Relaxed structures from a DFT study of an O vacancy near the interface of amorphous HfO2 on amorphous InGaZn4O7

They can include metastable forms and reference structures, such as a clean host or a free molecule. Learned potentials proposed many of the starting structures, and made any amorphous part.

A reaction's end (Ga11H2Hf40In11O156Zn44, charge +2), relaxed in r2SCAN:
264
Lattice="11 0 0 0 11 0 0 0 26.5684" pbc="T T T"
O 4.39 8.639 0.069
O 10.939 7.083 0.581
O 2.955 6.477 0.656
In 1.452 2.525 0.875
O 6.775 8.946 0.907
O 9.721 9.474 0.874
Zn 7.329 7.088 1.146
Zn 0.134 10.771 1.136
O 1.937 10.027 1.156
O 6.169 5.536 1.31
Zn 5.905 1.802 1.433
Zn 2.899 8.386 1.439
O 1.295 4.486 1.484
O 5.209 10.972 1.498
In 7.979 10.485 1.617
O 10.816 1.57 2.005
Zn 4.423 5.995 1.981
Zn 3.359 0.081 2.104
Zn 10.152 7.883 2.218
O 7.798 1.439 2.283
O 2.596 1.834 2.485
O 5.351 3.254 2.543
Zn 5.545 9.129 2.538
O 8.878 4.123 2.687
Zn 6.895 4.357 2.715
Ga 9.269 2.363 2.82
O 8.404 7.253 2.793
O 4.219 7.805 2.843
Zn 1.457 5.19 3.235
O 3.443 5.423 3.607
O 0.098 6.518 3.65
O 7.043 9.956 3.583
Zn 0.965 1.854 3.737
In 3.721 3.215 3.75
O 10.275 9.191 3.89
O 3.977 10.571 3.953
In 9.016 5.716 4.142
Zn 5.769 0.244 4.378
O 1.708 3.537 4.433
O 9.967 1.876 4.525
O 2.183 8.37 4.527
Zn 8.213 8.743 4.539
O 7.065 4.883 4.624
Ga 3.595 7.037 4.621
Ga 0.402 7.963 4.771
Zn 10.163 10.938 4.753
O 5.024 2.063 5.02
O 1.273 0.305 5.086
Ga 2.745 10.037 5.154
Zn 6.366 3.361 5.498
O 8.27 7.201 5.68
O 5.057 7.4 5.675
Zn 1.045 4.706 5.923
O 10.046 4.968 5.864
Zn 9.566 3.078 6.134
Zn 6.513 6.149 6.106
O 8.88 10.356 6.088
O 2.394 6.115 6.235
O 6.006 10.848 6.362
Ga 1.185 1.363 6.644
O 0.094 7.941 6.571
O 7.773 2.413 6.717
Zn 5.365 8.985 6.739
Zn 4.681 1.312 6.769
Ga 7.69 0.496 6.926
O 0.471 3.014 6.922
O 5.34 4.508 6.875
O 3.3 9.498 6.862
In 9.462 6.582 7.338
O 2.855 1.133 7.386
Zn 10.218 9.572 7.386
Zn 3.702 5.305 7.482
Zn 1.988 7.675 7.552
O 0.059 0.339 7.685
O 7.622 5.529 7.963
O 6.351 8.345 8.335
In 6.573 3.665 8.426
O 5.232 2.024 8.5
Ga 2.674 10.471 8.456
O 7.702 0.274 8.738
Zn 0.645 3.895 8.726
O 10.69 5.578 8.733
O 9.406 8.393 8.75
O 3.481 6.913 8.834
O 1.438 9.123 8.806
O 2.609 4.16 8.875
Zn 3.317 2.37 9.209
Ga 0.234 0.938 9.434
Zn 4.64 8.364 9.434
Zn 5.752 0.55 9.62
In 6.743 6.466 9.605
O 4.2 10.258 9.582
O 2.041 0.788 9.815
O 10.684 2.611 9.822
In 7.717 9.353 9.793
O 5.343 4.905 10.021
In 10.955 8.953 10.316
Zn 8.276 1.367 10.416
O 7.371 3.131 10.406
In 3.286 5.521 10.441
O 10.101 10.887 10.374
Ga 10.29 5.926 10.47
O 6.057 8.009 10.845
O 8.435 6.129 10.879
O 4.073 2.104 11.037
O 0.56 7.118 11.06
O 6.913 10.993 11.089
Zn 5.576 3.362 11.357
O 8.943 8.874 11.5
In 3.326 10.997 11.518
Zn 8.422 4.277 11.638
O 10.423 4.565 11.733
Zn 10.786 2.64 11.78
O 1.583 9.809 11.92
O 2.292 4.597 12.077
O 3.714 6.894 12.095
Zn 2.074 7.969 12.164
Zn 9.412 10.64 12.235
O 9.092 1.616 12.282
Zn 2.756 2.676 12.412
Zn 8.291 7.393 12.541
Ga 5.171 7.959 12.548
O 4.7 9.744 12.58
Zn 6.373 10.782 12.931
O 1.023 1.841 13.004
Zn 0.584 5.455 13.065
O 5.149 4.014 13.159
O 6.532 7.037 13.42
O 3.717 0.956 13.458
O 8.188 4.119 13.572
Zn 3.505 5.146 13.587
Zn 1.04 10.891 13.691
O 6.547 1.614 13.776
Ga 8.272 2.283 13.844
O 1.381 7.14 13.767
O 9.537 6.687 13.882
O 10.204 10.002 13.877
Zn 6.481 5.092 13.978
Zn 10.738 8.148 14.297
O 7.138 9.596 14.291
O 2.972 3.229 14.424
Zn 4.073 10.277 14.597
Hf 4.819 2.236 14.673
O 10.952 4.296 14.654
O 4.503 8.238 14.747
O 2.168 9.764 14.895
Hf 1.155 2.721 15.007
O 9.299 1.536 15.177
Hf 9.284 5.276 15.33
O 3.121 5.785 15.41
Hf 2.562 7.738 15.404
Hf 8.722 10.347 15.359
Hf 6.486 7.852 15.522
O 7.258 5.908 15.615
O 0.968 0.904 15.667
O 4.765 0.696 16.028
O 5.149 3.784 16.024
O 0.622 7.97 16.141
O 8.446 8.363 16.112
O 8.216 3.784 16.253
O 7.526 0.473 16.558
O 10.22 10.027 16.625
O 1.869 3.323 16.85
Hf 1.289 10.284 16.869
O 5.359 6.546 17.027
O 5.86 9.088 17.04
Hf 3.425 4.645 17.065
O 9.805 6.033 17.134
Hf 8.749 2.071 17.201
O 2.869 8.755 17.201
Hf 6.604 4.717 17.365
Hf 10.058 8.05 17.422
Hf 5.832 0.052 17.67
O 10.273 3.51 18.085
O 1.945 0.65 18.157
Hf 4.439 7.915 18.192
O 10.152 1.035 18.312
O 7.254 2.845 18.325
O 2.965 6.185 18.312
Hf 0.929 2.285 18.533
O 4.888 4.239 18.493
O 0.303 9.377 18.64
O 7.684 5.836 18.774
O 8.747 8.65 18.928
O 7.482 0.235 19.021
O 4.673 9.875 18.987
O 5.099 1.474 19.236
Hf 9.581 5.093 19.18
O 2.308 3.747 19.303
O 0.312 6.809 19.356
Hf 9.367 10.594 19.554
O 5.617 7.397 19.828
Hf 4.193 3.202 20.078
Hf 1.878 5.645 20.068
Hf 7.657 7.599 20.227
Hf 7.201 1.961 20.273
Hf 1.047 8.708 20.339
O 8.624 3.632 20.396
O 0.616 1.973 20.556
O 2.774 7.553 20.587
Hf 4.353 10.944 20.598
O 8.971 1.104 20.845
O 10.935 4.638 20.767
O 2.407 10.2 20.797
O 9.009 6.379 20.924
O 10.893 10.328 21.045
O 5.91 3.385 21.123
O 3.313 1.633 21.194
O 3.627 5.028 21.183
O 8.406 9.498 21.333
O 6.177 0.49 21.434
Hf 9.982 2.718 21.576
Hf 4.692 7.366 21.656
Hf 1.554 0.702 21.871
O 4.767 9.407 21.916
O 10.975 7.941 22.034
O 6.763 7.918 22.127
O 1.431 5.921 22.324
Hf 10.257 5.863 22.418
Hf 6.691 9.974 22.641
O 7.901 2.521 22.721
O 5.714 5.88 22.696
Hf 9.922 9.858 22.838
Hf 6.582 4.08 22.936
O 10.822 1.188 22.995
O 1.849 3.258 22.998
Hf 3.041 4.729 23.127
O 10.333 3.894 23.251
O 1.198 9.756 23.305
O 8.309 5.506 23.407
O 3.554 7.33 23.378
Hf 1.518 7.692 23.488
O 4.685 3.495 23.641
O 8.321 10.904 23.562
O 2.362 0.932 23.833
O 8.91 8.296 23.834
Hf 7.117 7.073 24.09
O 5.753 0.626 24.222
Hf 0.634 2.505 24.447
O 10.966 6.743 24.504
O 6.162 8.915 24.474
Hf 7.604 1.475 24.591
Hf 4.068 1.918 24.835
Zn 9.157 4.221 24.895
O 2.465 5.663 24.857
O 7.252 3.602 24.965
H 10.524 9.781 24.958
Hf 1.91 10.446 25.231
O 9.52 2.031 25.257
O 5.612 6.146 25.267
O 2.059 8.39 25.331
Hf 3.903 7.143 25.479
O 2.424 2.887 25.629
Hf 9.811 8.055 25.71
O 3.738 0.059 25.767
O 10.994 4.074 25.754
O 8.198 6.952 25.926
O 0.75 0.9 26.058
Hf 5.62 10.167 26.058
H 9.705 1.787 26.171
O 7.354 0.355 26.296
O 5.194 2.581 26.328
Zn 5.959 4.403 26.261
Hf 1.106 5.643 26.421

A reaction's end (Ga11H2Hf40In11O156Zn44, charge +2), relaxed in r2SCAN:
264
Lattice="11 0 0 0 11 0 0 0 26.5684" pbc="T T T"
O 4.371 8.66 0.025
O 2.967 6.464 0.646
O 10.924 7.191 0.581
O 9.622 9.836 0.615
In 1.507 2.576 0.83
O 6.765 8.95 0.963
Zn 7.34 7.102 1.135
O 1.954 10.004 1.233
Zn 0.241 10.861 1.179
O 6.192 5.549 1.314
O 1.284 4.532 1.443
Zn 2.913 8.358 1.435
Zn 5.819 1.89 1.453
O 5.312 0.007 1.551
In 7.784 10.592 1.731
O 10.879 1.63 2.002
Zn 4.43 5.957 1.986
Zn 3.411 0.091 2.068
Zn 10.204 7.679 2.272
O 7.763 1.54 2.362
O 2.638 1.856 2.445
O 5.343 3.331 2.59
Zn 5.531 9.086 2.597
O 8.915 4.164 2.698
Zn 6.933 4.374 2.713
Ga 9.309 2.401 2.797
O 8.418 7.252 2.797
O 4.214 7.771 2.846
Zn 1.469 5.165 3.216
O 3.433 5.416 3.616
Zn 0.995 1.847 3.714
O 0.115 6.489 3.687
O 7.014 9.94 3.655
In 3.719 3.222 3.784
O 10.294 9.179 3.817
O 3.985 10.553 3.933
In 9.001 5.709 4.191
Zn 5.747 0.256 4.408
O 1.704 3.531 4.431
O 9.984 1.872 4.507
O 2.192 8.364 4.525
O 7.062 4.882 4.638
Ga 3.589 7.018 4.639
Zn 8.24 8.759 4.579
Zn 10.183 10.932 4.726
Ga 0.413 7.976 4.767
O 5.016 2.059 5.036
O 1.283 0.299 5.071
Ga 2.756 10.032 5.143
Zn 6.377 3.349 5.499
O 8.275 7.201 5.691
O 5.061 7.396 5.673
Zn 1.044 4.708 5.926
O 10.047 4.962 5.888
Zn 9.579 3.059 6.129
Zn 6.505 6.141 6.129
O 8.898 10.34 6.061
O 2.4 6.113 6.236
O 6.011 10.843 6.379
Ga 1.189 1.362 6.632
O 0.093 7.947 6.558
O 7.784 2.397 6.704
Zn 5.363 8.978 6.749
Zn 4.689 1.307 6.789
Ga 7.706 0.482 6.918
O 0.485 3.015 6.917
O 5.335 4.495 6.876
O 3.307 9.498 6.854
O 2.856 1.128 7.376
In 9.463 6.587 7.355
Zn 10.242 9.576 7.396
Zn 3.702 5.301 7.496
Zn 1.993 7.676 7.555
O 0.043 0.357 7.67
O 7.614 5.531 7.962
O 6.354 8.338 8.336
In 6.569 3.666 8.434
O 5.234 2.022 8.511
Ga 2.68 10.472 8.452
O 7.717 0.266 8.729
Zn 0.648 3.894 8.725
O 10.703 5.583 8.731
O 9.414 8.394 8.745
O 3.48 6.918 8.835
O 1.422 9.139 8.78
O 2.612 4.162 8.879
Zn 3.316 2.372 9.217
Ga 0.235 0.942 9.425
Zn 4.647 8.363 9.448
Zn 5.758 0.547 9.625
In 6.746 6.466 9.615
O 4.2 10.257 9.579
O 2.042 0.792 9.806
O 10.678 2.613 9.813
In 7.724 9.351 9.795
O 5.345 4.904 10.021
In 10.966 8.961 10.326
Zn 8.285 1.366 10.412
O 7.373 3.129 10.403
O 10.107 10.892 10.37
In 3.289 5.527 10.451
Ga 10.304 5.929 10.47
O 6.067 8.014 10.85
O 8.447 6.13 10.871
O 4.077 2.104 11.039
O 0.578 7.12 11.048
O 6.922 10.994 11.085
Zn 5.58 3.362 11.367
In 3.33 0 11.522
O 8.959 8.876 11.495
Zn 8.432 4.276 11.629
O 10.432 4.563 11.724
Zn 10.784 2.637 11.775
O 1.587 9.805 11.905
O 2.298 4.603 12.079
O 3.725 6.906 12.084
Zn 2.083 7.969 12.166
Zn 9.418 10.643 12.24
O 9.091 1.615 12.282
Zn 2.754 2.677 12.405
Zn 8.307 7.397 12.539
Ga 5.177 7.966 12.564
O 4.714 9.754 12.573
Zn 6.381 10.792 12.934
O 1.026 1.83 12.984
Zn 0.584 5.452 13.068
O 5.15 4.022 13.164
O 6.553 7.042 13.411
O 3.719 0.954 13.459
O 8.19 4.118 13.557
Zn 3.495 5.13 13.615
Zn 1.046 10.885 13.69
O 6.545 1.624 13.774
Ga 8.274 2.284 13.848
O 1.394 7.131 13.764
O 9.556 6.678 13.868
O 10.213 9.994 13.875
Zn 6.488 5.101 13.962
Zn 10.748 8.14 14.305
O 7.156 9.603 14.286
O 2.965 3.224 14.401
O 10.948 4.283 14.638
Zn 4.084 10.278 14.596
Hf 4.815 2.242 14.679
O 4.521 8.228 14.723
O 2.183 9.752 14.879
Hf 1.15 2.708 14.994
O 9.309 1.534 15.173
Hf 9.285 5.268 15.318
O 3.111 5.774 15.44
Hf 2.579 7.731 15.399
Hf 8.739 10.344 15.366
Hf 6.508 7.854 15.519
O 0.976 0.884 15.643
O 7.264 5.904 15.601
O 4.772 0.695 16.024
O 5.12 3.78 16.04
O 0.64 7.963 16.137
O 8.465 8.354 16.105
O 8.207 3.775 16.231
O 7.538 0.472 16.56
O 10.236 10.014 16.63
O 1.864 3.306 16.824
Hf 1.305 10.273 16.859
O 5.382 6.561 17.017
O 5.878 9.097 17.031
Hf 3.403 4.644 17.112
O 9.81 6.024 17.113
Hf 8.749 2.078 17.203
O 2.893 8.754 17.186
Hf 6.606 4.72 17.357
Hf 10.086 8.033 17.433
Hf 5.841 0.063 17.671
O 1.953 0.646 18.139
O 10.274 3.51 18.066
Hf 4.469 7.924 18.18
O 10.156 1.032 18.301
O 7.26 2.857 18.326
O 2.987 6.217 18.353
Hf 0.928 2.276 18.518
O 4.901 4.269 18.499
O 0.339 9.36 18.63
O 7.691 5.843 18.758
O 8.758 8.647 18.922
O 7.485 0.249 19.027
O 4.682 9.88 18.983
O 5.11 1.477 19.222
O 2.323 3.777 19.231
Hf 9.592 5.102 19.162
O 0.292 6.787 19.311
Hf 9.366 10.597 19.548
O 5.598 7.394 19.846
Hf 4.199 3.209 20.067
Hf 1.856 5.641 20.08
Hf 7.65 7.607 20.224
Hf 7.212 1.973 20.29
O 8.652 3.626 20.382
Hf 1.066 8.739 20.352
O 0.625 1.973 20.529
Hf 4.357 10.959 20.592
O 10.945 4.648 20.749
O 2.736 7.521 20.693
O 8.983 1.103 20.85
O 2.412 10.226 20.823
O 8.986 6.373 20.925
O 10.895 10.325 21.029
O 5.911 3.41 21.101
O 3.324 1.662 21.156
O 3.543 4.913 21.252
O 8.389 9.505 21.31
O 6.167 0.521 21.45
Hf 10.006 2.722 21.557
Hf 4.684 7.377 21.688
Hf 1.587 0.757 21.913
O 4.788 9.416 21.889
O 0.01 7.909 22.002
O 6.758 7.928 22.129
O 1.409 5.852 22.368
Hf 10.22 5.862 22.43
Hf 6.694 9.994 22.64
O 7.867 2.523 22.693
O 5.71 5.89 22.707
Hf 9.934 9.863 22.811
O 1.703 2.997 22.926
Hf 6.532 4.054 22.949
O 10.816 1.11 23.002
Hf 2.855 4.505 23.134
O 10.306 3.909 23.219
O 1.157 9.709 23.339
O 8.282 5.474 23.432
O 3.587 7.503 23.433
Hf 1.55 7.669 23.463
O 4.615 3.46 23.611
O 8.329 10.876 23.566
O 8.941 8.207 23.731
O 2.608 0.719 23.769
Hf 7.102 7.06 24.052
O 5.758 0.621 24.293
Hf 0.435 2.446 24.535
O 10.969 6.696 24.497
O 6.211 8.93 24.483
Hf 7.751 1.502 24.624
Hf 4.112 1.863 24.832
O 2.479 5.651 24.814
Zn 9.114 4.161 24.896
H 10.367 9.777 24.879
O 7.162 3.578 24.959
O 9.511 2.116 25.206
Hf 2.002 10.406 25.224
O 5.626 6.156 25.279
O 1.963 8.334 25.371
O 2.35 2.846 25.508
Hf 3.917 7.127 25.463
Hf 9.824 8.01 25.579
O 10.994 4.152 25.738
O 3.759 0.104 25.929
O 8.194 7.003 25.913
O 0.79 0.813 26.003
Hf 5.65 10.178 26.044
O 7.4 0.327 26.305
Zn 5.93 4.418 26.265
O 5.08 2.655 26.391
Hf 1.102 5.711 26.378
H 9.339 10.435 26.458

A reaction's end (Ga11H2Hf40In11O156Zn44, charge +2), relaxed in r2SCAN:
264
Lattice="11 0 0 0 11 0 0 0 26.5684" pbc="T T T"
O 4.44 8.568 0.085
O 10.997 7.117 0.515
O 2.982 6.42 0.614
In 1.432 2.506 0.854
O 6.825 8.943 0.911
O 9.775 9.474 0.929
Zn 7.393 7.072 1.083
O 1.94 9.975 1.163
Zn 0.118 10.796 1.248
O 6.201 5.532 1.291
Zn 5.94 1.749 1.365
Zn 2.942 8.332 1.433
O 1.309 4.461 1.482
O 5.23 10.918 1.562
In 7.995 10.484 1.666
Zn 4.455 5.976 1.967
Zn 3.381 0.062 2.122
O 10.862 1.564 2.096
Zn 10.182 7.861 2.178
O 7.805 1.403 2.399
O 2.618 1.822 2.449
O 5.398 3.214 2.488
Zn 5.586 9.072 2.534
O 8.91 4.104 2.679
Zn 6.928 4.333 2.684
O 8.442 7.224 2.759
O 4.236 7.777 2.847
Ga 9.291 2.346 2.852
Zn 1.487 5.165 3.234
O 3.475 5.396 3.589
O 0.128 6.508 3.624
O 7.051 9.906 3.607
In 3.763 3.19 3.698
Zn 1.008 1.844 3.759
O 10.286 9.184 3.9
O 3.972 10.578 3.982
In 9.043 5.698 4.12
Zn 5.786 0.231 4.349
O 1.756 3.518 4.437
O 2.2 8.352 4.524
Zn 8.251 8.72 4.537
O 9.979 1.875 4.57
O 7.085 4.869 4.6
Ga 3.608 7.011 4.619
Ga 0.416 7.949 4.757
Zn 10.173 10.936 4.758
O 5.05 2.057 4.998
O 1.277 0.286 5.101
Ga 2.748 10.018 5.167
Zn 6.39 3.351 5.477
O 8.295 7.176 5.667
O 5.073 7.383 5.669
Zn 1.076 4.681 5.919
O 10.078 4.96 5.851
Zn 9.58 3.078 6.143
Zn 6.535 6.133 6.082
O 8.893 10.347 6.095
O 2.42 6.101 6.218
O 6.015 10.846 6.357
O 0.116 7.928 6.565
Zn 4.689 1.313 6.746
Ga 1.191 1.352 6.653
O 7.782 2.411 6.73
Zn 5.388 8.979 6.71
Ga 7.701 0.49 6.917
O 0.491 3.008 6.938
O 5.364 4.497 6.861
O 3.304 9.462 6.871
In 9.488 6.561 7.324
O 2.869 1.11 7.375
Zn 10.237 9.563 7.374
Zn 3.727 5.297 7.466
Zn 2.014 7.676 7.534
O 0.068 0.335 7.706
O 7.648 5.511 7.95
O 6.367 8.333 8.313
In 6.591 3.648 8.408
O 5.237 2.014 8.494
Ga 2.689 10.456 8.453
O 7.719 0.267 8.733
Zn 0.666 3.88 8.738
O 10.689 5.55 8.74
O 9.412 8.383 8.735
O 3.49 6.9 8.824
O 1.449 9.11 8.813
O 2.629 4.151 8.859
Zn 3.332 2.361 9.202
Zn 4.655 8.35 9.401
Ga 0.26 0.927 9.455
Zn 5.788 0.527 9.58
In 6.762 6.449 9.58
O 4.23 10.248 9.561
O 2.071 0.776 9.811
In 7.719 9.339 9.777
O 10.753 2.603 9.884
O 5.355 4.899 10
In 10.932 8.93 10.289
Zn 8.284 1.373 10.416
O 7.382 3.131 10.399
In 3.299 5.497 10.425
O 10.122 10.875 10.39
Ga 10.293 5.896 10.476
O 6.082 7.996 10.819
O 8.438 6.117 10.879
O 0.557 7.108 11.048
O 4.053 2.134 11.051
O 6.932 10.992 11.087
Zn 5.584 3.367 11.346
In 3.384 0.019 11.493
O 8.934 8.858 11.49
Zn 8.419 4.272 11.655
Zn 10.811 2.637 11.847
O 10.427 4.561 11.768
O 1.637 9.825 11.896
O 2.283 4.604 12.078
O 3.731 6.896 12.066
Zn 2.099 7.971 12.088
Zn 9.355 10.634 12.221
O 9.1 1.63 12.279
Zn 2.757 2.683 12.466
Zn 8.269 7.379 12.537
Ga 5.187 7.975 12.501
O 4.719 9.751 12.543
Zn 6.368 10.794 12.933
O 5.154 4.042 13.132
Zn 0.58 5.527 13.07
O 1.008 1.817 13.154
O 6.496 7.058 13.442
O 3.744 0.97 13.458
Zn 3.528 5.195 13.54
O 8.181 4.136 13.588
Zn 1.038 10.831 13.551
O 1.377 7.256 13.723
O 6.55 1.629 13.76
Ga 8.273 2.298 13.84
O 9.539 6.699 13.864
O 10.203 10.035 13.851
Zn 6.463 5.09 14.046
Zn 10.704 8.18 14.303
O 7.152 9.623 14.294
O 2.994 3.25 14.444
Zn 4.052 10.355 14.644
Hf 4.845 2.275 14.678
O 10.99 4.367 14.683
O 4.471 8.384 14.785
O 2.071 9.998 15.012
Hf 1.162 2.809 15.084
O 9.291 1.535 15.161
Hf 9.287 5.317 15.349
O 3.143 5.919 15.318
Hf 2.528 7.851 15.377
Hf 8.737 10.376 15.37
Hf 6.483 7.904 15.527
O 7.276 5.962 15.641
O 5.231 3.868 15.947
O 4.777 0.762 16.053
O 0.606 7.907 16.115
O 8.452 8.393 16.115
O 8.24 3.809 16.247
O 0.83 1.297 16.285
O 7.55 0.471 16.594
O 10.279 10.036 16.582
O 1.96 3.539 16.854
Hf 3.523 4.814 16.981
O 5.301 6.545 17.001
Hf 1.299 10.386 17.012
O 5.863 9.094 17.071
Hf 8.781 2.092 17.201
O 9.794 6.055 17.158
O 2.839 8.797 17.214
Hf 6.643 4.723 17.382
Hf 10.077 8.071 17.423
Hf 5.837 0.067 17.703
O 10.274 3.523 18.071
Hf 4.42 7.931 18.205
O 10.112 1.02 18.344
O 7.258 2.833 18.308
O 2.969 6.214 18.323
O 2.047 0.598 18.414
Hf 0.972 2.287 18.378
O 4.9 4.255 18.445
O 0.315 9.386 18.642
O 7.68 5.841 18.788
O 8.749 8.652 18.917
O 4.629 9.885 18.996
O 7.434 0.209 19.063
O 5.092 1.474 19.226
Hf 9.583 5.106 19.186
O 2.263 3.728 19.334
O 0.318 6.829 19.372
Hf 9.338 10.598 19.566
O 5.608 7.404 19.821
Hf 4.178 3.212 20.017
Hf 1.853 5.624 20.064
Hf 7.645 7.63 20.243
Hf 7.162 1.955 20.295
O 8.604 3.632 20.37
Hf 1.105 8.728 20.351
O 0.542 2.02 20.463
O 2.789 7.529 20.577
Hf 4.311 10.941 20.616
O 10.902 4.655 20.764
O 8.926 1.084 20.873
O 9.021 6.431 20.951
O 2.385 10.204 21.034
O 10.893 10.332 21.04
O 5.871 3.395 21.094
O 3.338 1.679 21.181
O 3.554 4.941 21.239
O 8.349 9.493 21.297
O 6.109 0.503 21.454
Hf 9.948 2.719 21.537
Hf 4.681 7.332 21.669
Hf 1.545 0.902 21.815
O 4.742 9.387 21.905
O 6.73 7.938 22.137
O 0.181 8.065 22.091
O 1.384 5.83 22.354
Hf 10.193 5.809 22.47
O 5.763 5.859 22.636
O 7.821 2.501 22.684
Hf 6.596 9.991 22.684
Hf 9.844 9.877 22.759
O 10.774 1.097 22.946
O 1.749 2.941 22.944
Hf 6.503 4.03 22.952
Hf 2.87 4.501 23.114
O 10.317 3.872 23.213
O 8.29 5.413 23.424
O 3.552 7.3 23.364
O 4.593 3.436 23.621
Hf 1.496 7.533 23.57
O 8.275 10.855 23.582
O 8.949 8.157 23.68
O 2.279 0.498 23.816
Hf 7.148 7.033 24.037
O 5.714 0.535 24.247
O 0.132 9.444 24.433
Hf 0.427 2.329 24.534
O 10.953 6.583 24.504
O 6.182 8.876 24.509
Hf 7.686 1.502 24.645
Hf 4.055 1.814 24.835
O 2.439 5.623 24.806
Zn 9.127 4.112 24.908
O 7.167 3.557 24.97
O 9.481 2.047 25.143
O 5.661 6.084 25.225
H 8.42 9.569 25.183
O 2.233 8.367 25.266
O 2.338 2.751 25.524
Hf 3.96 7.084 25.45
Hf 1.917 10.368 25.46
Hf 9.887 8.07 25.604
O 10.988 4.028 25.767
H 8.691 9.805 25.846
O 3.747 0.07 25.921
O 8.265 6.971 25.874
O 0.686 0.841 26.14
Hf 5.622 10.142 26.085
O 5.083 2.577 26.316
Zn 5.92 4.369 26.273
O 7.255 0.457 26.393
Hf 1.098 5.593 26.408
